Relaxed surfaces of WNbO4 (P-1)

Miller indices refer to the conventional cell with roughly a = 5.7 Å, b = 4.9 Å, c = 5.7 Å, alpha = 90.0°, beta = 120.3°, gamma = 90.0°. A slab's termination, or an adsorbate's site, needn't be the most stable one. Unless it was free, the lattice is the bulk crystal's, which may come from another functional.

A (01-1) slab (6 Nb, 24 O and 6 W atoms), relaxed in RPBE with the first 14 atoms held:
36
Lattice="5.7865 0 0 2.9466 7.0437 0 0 0 24.9165" pbc="T T F"
O 7.263 3.544 10.537
O 4.416 7.012 10.885
O 7.318 7.033 10.993
O 2.934 1.948 12.445
O 5.849 2.152 12.448
W 4.217 3.505 12.394
Nb 5.751 6.898 12.436
Nb 0.141 0.127 12.481
W 1.674 3.52 12.522
O 5.829 4.873 12.469
O 2.957 5.077 12.472
O 7.306 7.036 13.924
O 1.475 0.013 14.032
O 4.415 3.481 14.379
O 4.498 3.509 7.625
O 1.478 3.471 7.692
Nb 3.055 3.313 8.724
O 2.932 1.278 8.772
O 2.926 5.461 8.814
O 5.855 5.711 8.855
O 5.794 1.562 9.01
W 4.2 7.013 9.011
Nb 5.938 3.671 9.071
W 7.486 7.02 9.112
O 4.272 3.508 10.36
O 1.619 3.516 14.556
W 4.191 0.005 15.804
Nb 5.739 3.354 15.845
W 1.692 0.012 15.906
O 5.884 5.463 15.907
O 5.823 1.314 16.062
O 2.965 1.563 16.102
O 2.96 5.747 16.145
Nb 2.836 3.712 16.193
O 4.413 3.553 17.225
O 7.18 3.516 17.291

A (01-1) slab (6 Nb, 24 O and 6 W atoms), relaxed in RPBE with the first 24 atoms held:
36
Lattice="5.7865 0 0 2.9466 7.0437 0 0 0 24.9165" pbc="T T F"
O 1.478 3.471 6.442
O 4.498 3.509 6.375
O 2.932 1.278 7.522
Nb 3.055 3.313 7.474
O 2.926 5.461 7.564
O 5.855 5.711 7.605
O 5.794 1.562 7.76
Nb 5.938 3.671 7.821
W 4.2 7.013 7.761
W 7.486 7.02 7.862
O 4.272 3.508 9.11
O 7.263 3.544 9.287
O 4.416 7.012 9.635
O 7.318 7.033 9.743
W 4.217 3.505 11.144
Nb 0.141 0.127 11.231
O 2.934 1.948 11.195
O 5.849 2.152 11.198
O 5.829 4.873 11.219
O 2.957 5.077 11.222
Nb 5.751 6.898 11.186
W 1.674 3.52 11.272
O 7.306 7.036 12.674
O 1.475 0.013 12.782
O 1.567 3.499 13.299
O 4.368 3.497 13.267
W 7.147 7.039 14.554
W 1.712 0.003 14.656
Nb 5.833 3.323 14.681
O 5.904 5.465 14.717
O 5.832 1.301 14.833
O 2.98 1.55 14.852
Nb 2.954 3.723 14.881
O 2.98 5.741 14.875
O 1.478 3.5 16.014
O 4.445 3.553 16.02

A (01-1) slab with N added as an adsorbate (1 N, 6 Nb, 24 O and 6 W atoms), relaxed in RPBE with the first 24 atoms held:
37
Lattice="5.7865 0 0 -2.8399 7.0437 0 0 0 24.9165" pbc="T T F"
O -1.289 3.509 6.375
O 1.478 3.471 6.442
O 2.932 1.278 7.522
Nb 3.055 3.313 7.474
O 2.926 5.461 7.564
O 0.068 5.711 7.605
O 0.007 1.562 7.76
Nb 0.152 3.671 7.821
W -1.587 7.013 7.761
W 1.7 7.02 7.862
O 4.272 3.508 9.11
O 1.476 3.544 9.287
O -1.371 7.012 9.635
O 1.532 7.033 9.743
W 4.217 3.505 11.144
Nb 0.141 0.127 11.231
O 2.934 1.948 11.195
O 0.062 2.152 11.198
O 0.043 4.873 11.219
O 2.957 5.077 11.222
Nb -0.036 6.898 11.186
W 1.674 3.52 11.272
O 1.52 7.036 12.674
O 1.475 0.013 12.782
O 1.575 3.491 13.245
O 4.361 3.526 13.156
O 0.028 1.632 14.338
O 2.97 5.386 14.431
Nb -0.052 3.529 14.56
W 1.628 7.038 14.677
W -1.563 7.039 14.765
O 2.904 1.3 14.905
Nb 2.844 3.503 14.864
O 0.059 5.745 14.869
O -1.384 3.497 15.929
O 1.382 3.517 15.961
N 5.723 0.043 16.12

A (01-1) slab with N added as an adsorbate (1 N, 6 Nb, 24 O and 6 W atoms), relaxed in RPBE with the first 24 atoms held:
37
Lattice="5.7865 0 0 -2.8399 7.0437 0 0 0 24.9165" pbc="T T F"
O -1.289 3.509 6.375
O 1.478 3.471 6.442
O 2.932 1.278 7.522
Nb 3.055 3.313 7.474
O 2.926 5.461 7.564
O 0.068 5.711 7.605
O 0.007 1.562 7.76
Nb 0.152 3.671 7.821
W -1.587 7.013 7.761
W 1.7 7.02 7.862
O 4.272 3.508 9.11
O 1.476 3.544 9.287
O -1.371 7.012 9.635
O 1.532 7.033 9.743
W 4.217 3.505 11.144
Nb 0.141 0.127 11.231
O 2.934 1.948 11.195
O 0.062 2.152 11.198
O 0.043 4.873 11.219
O 2.957 5.077 11.222
Nb -0.036 6.898 11.186
W 1.674 3.52 11.272
O 1.52 7.036 12.674
O 1.475 0.013 12.782
O 1.684 3.549 13.141
O 4.196 3.539 13.053
O 0.043 1.74 14.145
W 4.481 0.147 14.637
Nb 3.017 3.681 14.589
O 2.973 5.593 14.602
W 1.387 0.149 14.735
O 2.97 1.445 14.741
O 0.114 6.057 15.118
Nb 0.098 2.424 15.946
O 4.36 3.49 16.045
O 1.658 3.397 16.08
N -0.016 0.443 16.23

A (01-1) slab with N added as an adsorbate (1 N, 6 Nb, 24 O and 6 W atoms), relaxed in RPBE with the first 24 atoms held:
37
Lattice="5.7865 0 0 -2.8399 7.0437 0 0 0 24.9165" pbc="T T F"
O -1.289 3.509 6.375
O 1.478 3.471 6.442
O 2.932 1.278 7.522
Nb 3.055 3.313 7.474
O 2.926 5.461 7.564
O 0.068 5.711 7.605
O 0.007 1.562 7.76
Nb 0.152 3.671 7.821
W -1.587 7.013 7.761
W 1.7 7.02 7.862
O 4.272 3.508 9.11
O 1.476 3.544 9.287
O -1.371 7.012 9.635
O 1.532 7.033 9.743
W 4.217 3.505 11.144
Nb 0.141 0.127 11.231
O 2.934 1.948 11.195
O 0.062 2.152 11.198
O 0.043 4.873 11.219
O 2.957 5.077 11.222
Nb -0.036 6.898 11.186
W 1.674 3.52 11.272
O 1.52 7.036 12.674
O 1.475 0.013 12.782
O 1.543 3.472 13.28
O 4.353 3.522 13.264
W 1.398 7.027 14.51
O 3.05 1.531 14.737
Nb 0.18 3.262 14.745
O 0.193 5.479 14.687
Nb 3.09 3.747 14.829
O -0.014 1.271 14.908
O 2.922 5.743 14.93
W -1.108 7.027 15.172
O 1.57 3.434 15.971
O -1.277 3.576 15.993
N -0.875 7.007 16.855

A (01-1) slab (6 Nb, 24 O and 6 W atoms), relaxed in RPBE with the first 24 atoms held:
36
Lattice="5.7865 0 0 -2.8399 7.0437 0 0 0 24.9165" pbc="T T F"
O -1.289 3.509 6.375
O 1.478 3.471 6.442
O 2.932 1.278 7.522
Nb 3.055 3.313 7.474
O 2.926 5.461 7.564
O 0.068 5.711 7.605
O 0.007 1.562 7.76
Nb 0.152 3.671 7.821
W -1.587 7.013 7.761
W 1.7 7.02 7.862
O 4.272 3.508 9.11
O 1.476 3.544 9.287
O -1.371 7.012 9.635
O 1.532 7.033 9.743
W 4.217 3.505 11.144
Nb 0.141 0.127 11.231
O 2.934 1.948 11.195
O 0.062 2.152 11.198
O 0.043 4.873 11.219
O 2.957 5.077 11.222
Nb -0.036 6.898 11.186
W 1.674 3.52 11.272
O 1.52 7.036 12.674
O 1.475 0.013 12.782
O -1.486 3.712 13.219
O 1.567 3.722 13.292
O 0 1.624 13.635
W 4.452 0.327 14.54
W 1.347 0.407 14.661
O 2.979 1.679 14.689
Nb 0.15 3.104 14.791
Nb 3.044 3.906 14.77
O 2.967 5.906 14.981
O 0.079 6.345 15.259
O -1.294 3.562 15.951
O 1.587 3.576 15.955
